Relaxed structures from a DFT study of AlH adsorbed on Ru(0001)

They can include metastable forms and reference structures, such as a clean host or a free molecule. Learned potentials proposed many of the starting structures, and made any amorphous part.

A slab (AlHRu64), relaxed in rev-vdW-DF2 with the first 32 atoms held:
66
Lattice="10.8425 0 0 -5.4212 9.3898 0 0 0 22.5" pbc="T T F"
Ru 0 1.565 6
Ru 2.711 1.565 6
Ru 5.421 1.565 6
Ru 8.132 1.565 6
Ru -1.355 3.912 6
Ru 1.355 3.912 6
Ru 4.066 3.912 6
Ru 6.777 3.912 6
Ru -2.711 6.26 6
Ru 0 6.26 6
Ru 2.711 6.26 6
Ru 5.421 6.26 6
Ru -4.066 8.607 6
Ru -1.355 8.607 6
Ru 1.355 8.607 6
Ru 4.066 8.607 6
Ru 1.355 0.783 8.138
Ru 4.066 0.783 8.138
Ru 6.777 0.783 8.138
Ru 9.487 0.783 8.138
Ru 0 3.13 8.138
Ru 2.711 3.13 8.138
Ru 5.421 3.13 8.138
Ru 8.132 3.13 8.138
Ru -1.355 5.477 8.138
Ru 1.355 5.477 8.138
Ru 4.066 5.477 8.138
Ru 6.777 5.477 8.138
Ru -2.711 7.825 8.138
Ru 0 7.825 8.138
Ru 2.711 7.825 8.138
Ru 5.421 7.825 8.138
Ru 0.013 1.564 10.277
Ru 2.711 1.565 10.278
Ru 5.423 1.562 10.254
Ru 8.145 1.561 10.256
Ru -1.347 3.908 10.268
Ru 1.363 3.902 10.277
Ru 4.072 3.907 10.27
Ru 6.783 3.908 10.269
Ru 2.713 6.25 10.256
Ru -2.704 6.257 10.27
Ru 0.01 6.251 10.257
Ru 5.428 6.256 10.268
Ru -4.057 8.605 10.27
Ru -1.351 8.607 10.254
Ru 1.361 8.604 10.28
Ru 4.076 8.611 10.256
Ru 1.359 0.774 12.336
Ru 4.074 0.778 12.336
Ru 6.779 0.828 12.347
Ru 9.489 0.778 12.337
Ru 0 3.13 12.335
Ru 2.72 3.131 12.336
Ru 5.427 3.12 12.332
Ru 8.133 3.122 12.331
Ru -1.348 5.48 12.331
Ru 1.36 5.478 12.337
Ru 4.065 5.483 12.331
Ru 6.778 5.477 12.328
Ru -2.699 7.826 12.332
Ru -0.037 7.801 12.347
Ru 2.757 7.798 12.345
Ru 5.416 7.823 12.331
Al 1.366 8.604 14.336
H 1.367 8.605 15.927

A slab (AlHRu64), relaxed in rev-vdW-DF2 with the first 32 atoms held:
66
Lattice="10.8425 0 0 -5.4212 9.3898 0 0 0 22.5" pbc="T T F"
Ru 0 1.565 6
Ru 2.711 1.565 6
Ru 5.421 1.565 6
Ru 8.132 1.565 6
Ru -1.355 3.912 6
Ru 1.355 3.912 6
Ru 4.066 3.912 6
Ru 6.777 3.912 6
Ru -2.711 6.26 6
Ru 0 6.26 6
Ru 2.711 6.26 6
Ru 5.421 6.26 6
Ru -4.066 8.607 6
Ru -1.355 8.607 6
Ru 1.355 8.607 6
Ru 4.066 8.607 6
Ru 1.355 0.783 8.138
Ru 4.066 0.783 8.138
Ru 6.777 0.783 8.138
Ru 9.487 0.783 8.138
Ru 0 3.13 8.138
Ru 2.711 3.13 8.138
Ru 5.421 3.13 8.138
Ru 8.132 3.13 8.138
Ru -1.355 5.477 8.138
Ru 1.355 5.477 8.138
Ru 4.066 5.477 8.138
Ru 6.777 5.477 8.138
Ru -2.711 7.825 8.138
Ru 0 7.825 8.138
Ru 2.711 7.825 8.138
Ru 5.421 7.825 8.138
Ru 0.013 1.559 10.259
Ru 2.719 1.563 10.28
Ru 5.424 1.565 10.281
Ru 8.134 1.557 10.261
Ru -1.352 3.909 10.267
Ru 1.36 3.913 10.275
Ru 4.073 3.907 10.28
Ru 6.782 3.909 10.272
Ru 2.719 6.247 10.262
Ru -2.707 6.256 10.267
Ru 0.008 6.258 10.266
Ru 5.418 6.255 10.262
Ru -4.062 8.613 10.259
Ru -1.345 8.602 10.277
Ru 1.352 8.61 10.262
Ru 4.079 8.608 10.263
Ru 1.372 0.789 12.335
Ru 4.068 0.773 12.334
Ru 6.767 0.802 12.333
Ru -0.001 3.13 12.329
Ru 2.707 3.133 12.334
Ru 5.428 3.133 12.333
Ru 8.133 3.128 12.334
Ru -1.353 5.478 12.329
Ru 1.348 5.452 12.331
Ru 4.079 5.454 12.333
Ru 6.778 5.476 12.334
Ru -2.713 7.823 12.329
Ru -0.021 7.828 12.331
Ru 9.482 0.874 12.361
Ru 2.635 7.779 12.38
Ru 5.497 7.772 12.358
H 2.41 7.655 14.059
Al 4.083 8.614 14.209

A slab (AlHRu64), relaxed in rev-vdW-DF2 with the first 32 atoms held:
66
Lattice="10.8425 0 0 -5.4212 9.3898 0 0 0 22.5" pbc="T T F"
Ru 0 1.565 6
Ru 2.711 1.565 6
Ru 5.421 1.565 6
Ru 8.132 1.565 6
Ru -1.355 3.912 6
Ru 1.355 3.912 6
Ru 4.066 3.912 6
Ru 6.777 3.912 6
Ru -2.711 6.26 6
Ru 0 6.26 6
Ru 2.711 6.26 6
Ru 5.421 6.26 6
Ru -4.066 8.607 6
Ru -1.355 8.607 6
Ru 1.355 8.607 6
Ru 4.066 8.607 6
Ru 1.355 0.783 8.138
Ru 4.066 0.783 8.138
Ru 6.777 0.783 8.138
Ru 9.487 0.783 8.138
Ru 0 3.13 8.138
Ru 2.711 3.13 8.138
Ru 5.421 3.13 8.138
Ru 8.132 3.13 8.138
Ru -1.355 5.477 8.138
Ru 1.355 5.477 8.138
Ru 4.066 5.477 8.138
Ru 6.777 5.477 8.138
Ru -2.711 7.825 8.138
Ru 0 7.825 8.138
Ru 2.711 7.825 8.138
Ru 5.421 7.825 8.138
Ru 0.007 1.561 10.269
Ru 2.717 1.555 10.278
Ru 5.427 1.56 10.271
Ru 8.137 1.561 10.27
Ru -1.349 3.91 10.27
Ru 1.365 3.904 10.258
Ru 4.068 3.903 10.256
Ru 6.782 3.909 10.269
Ru -2.703 6.258 10.271
Ru 0.003 6.26 10.255
Ru 2.716 6.257 10.281
Ru 5.43 6.263 10.256
Ru -4.054 8.607 10.278
Ru -1.355 8.607 10.279
Ru 1.357 8.605 10.254
Ru 4.078 8.603 10.257
Ru 1.354 0.783 12.336
Ru 4.074 0.784 12.336
Ru 6.781 0.773 12.333
Ru 9.487 0.775 12.331
Ru 0.006 3.134 12.332
Ru 2.715 3.132 12.338
Ru 5.419 3.136 12.332
Ru 8.132 3.13 12.329
Ru -1.345 5.478 12.333
Ru 1.316 5.453 12.35
Ru 4.111 5.451 12.347
Ru 6.771 5.476 12.331
Ru -2.709 7.818 12.337
Ru 0.008 7.821 12.338
Ru 5.423 7.821 12.338
Ru 2.711 7.872 12.349
Al 2.729 6.26 14.336
H 2.703 6.249 15.926

A slab (AlHRu64), relaxed in rev-vdW-DF2 with the first 32 atoms held:
66
Lattice="10.8425 0 0 -5.4212 9.3898 0 0 0 22.5" pbc="T T F"
Ru 0 1.565 6
Ru 2.711 1.565 6
Ru 5.421 1.565 6
Ru 8.132 1.565 6
Ru -1.355 3.912 6
Ru 1.355 3.912 6
Ru 4.066 3.912 6
Ru 6.777 3.912 6
Ru -2.711 6.26 6
Ru 0 6.26 6
Ru 2.711 6.26 6
Ru 5.421 6.26 6
Ru -4.066 8.607 6
Ru -1.355 8.607 6
Ru 1.355 8.607 6
Ru 4.066 8.607 6
Ru 1.355 0.783 8.138
Ru 4.066 0.783 8.138
Ru 6.777 0.783 8.138
Ru 9.487 0.783 8.138
Ru 0 3.13 8.138
Ru 2.711 3.13 8.138
Ru 5.421 3.13 8.138
Ru 8.132 3.13 8.138
Ru -1.355 5.477 8.138
Ru 1.355 5.477 8.138
Ru 4.066 5.477 8.138
Ru 6.777 5.477 8.138
Ru -2.711 7.825 8.138
Ru 0 7.825 8.138
Ru 2.711 7.825 8.138
Ru 5.421 7.825 8.138
Ru 1.355 3.912 10.248
Ru 6.789 3.912 10.25
Ru -1.349 8.596 10.249
Ru 0.004 1.561 10.27
Ru 2.717 1.561 10.262
Ru 5.425 1.563 10.261
Ru 8.143 1.562 10.27
Ru -1.348 3.91 10.275
Ru 4.073 3.909 10.261
Ru -2.701 6.254 10.272
Ru 0.006 6.254 10.275
Ru 2.716 6.259 10.269
Ru 5.429 6.258 10.27
Ru -4.06 8.602 10.27
Ru 1.363 8.599 10.27
Ru 4.072 8.604 10.27
Ru 1.364 0.787 12.337
Ru 4.072 0.751 12.346
Ru 6.774 0.784 12.335
Ru 9.488 0.783 12.332
Ru 0.005 3.122 12.331
Ru 2.689 3.142 12.346
Ru 5.45 3.14 12.347
Ru 8.131 3.123 12.331
Ru -1.352 5.475 12.333
Ru 1.365 5.477 12.331
Ru 4.066 5.468 12.337
Ru 6.777 5.476 12.331
Ru -2.71 7.825 12.331
Ru 0.005 7.829 12.331
Ru 2.711 7.823 12.332
Ru 5.423 7.823 12.33
Al 4.067 2.342 14.36
H 4.069 2.343 15.95
